Relaxed crystal structures

Ba2SrIrO6 (R-3), relaxed in r2SCAN:
{"group": "R-3", "cell": {"a": 6.104, "c": 14.588}, "sites": [["Ba", "6c", 0, 0, 0.2474], ["Sr", "3b", 0, 0, 0.5], ["Ir", "3a", 0, 0, 0], ["O", "18f", 0.1991, 0.2925, 0.0761]]}

LiSr2IrO6 (I4/m), relaxed in r2SCAN:
{"group": "I4/m", "cell": {"a": 5.494, "c": 8.002}, "sites": [["Sr", "4d", 0, 0.5, 0.25], ["Li", "2b", 0, 0, 0.5], ["Ir", "2a", 0, 0, 0], ["O", "4e", 0, 0, 0.2382], ["O", "8h", 0.2759, 0.2047, 0]]}

K2MgIrO6 (Fm-3m), relaxed in PBE:
{"group": "Fm-3m", "cell": {"a": 7.999}, "sites": [["K", "8c", 0.25, 0.25, 0.25], ["Mg", "4b", 0.5, 0.5, 0.5], ["Ir", "4a", 0, 0, 0], ["O", "24e", 0.2359, 0, 0]]}

K2LiIrO6 (Fm-3m), relaxed in PBE:
{"group": "Fm-3m", "cell": {"a": 8.13}, "sites": [["K", "8c", 0.25, 0.25, 0.25], ["Li", "4b", 0.5, 0.5, 0.5], ["Ir", "4a", 0, 0, 0], ["O", "24e", 0.2287, 0, 0]]}

Rb2KIrO6 (I4/m), relaxed in r2SCAN:
{"group": "I4/m", "cell": {"a": 6.244, "c": 8.858}, "sites": [["Rb", "4d", 0, 0.5, 0.25], ["K", "2b", 0, 0, 0.5], ["Ir", "2a", 0, 0, 0], ["O", "4e", 0, 0, 0.2073], ["O", "8h", 0.224, 0.1902, 0]]}

Rb2NaIrO5 (Fmm2), relaxed in r2SCAN:
{"group": "Fmm2", "cell": {"a": 8.188, "b": 8.439, "c": 9.214}, "sites": [["Rb", "8b", 0.25, 0.25, 0], ["Na", "4a", 0, 0, 0.2182], ["Ir", "4a", 0, 0, 0.7765], ["O", "4a", 0, 0, 0.9719], ["O", "8c", 0, 0.2255, 0.7729], ["O", "8d", 0.1962, 0, 0.6883]]}
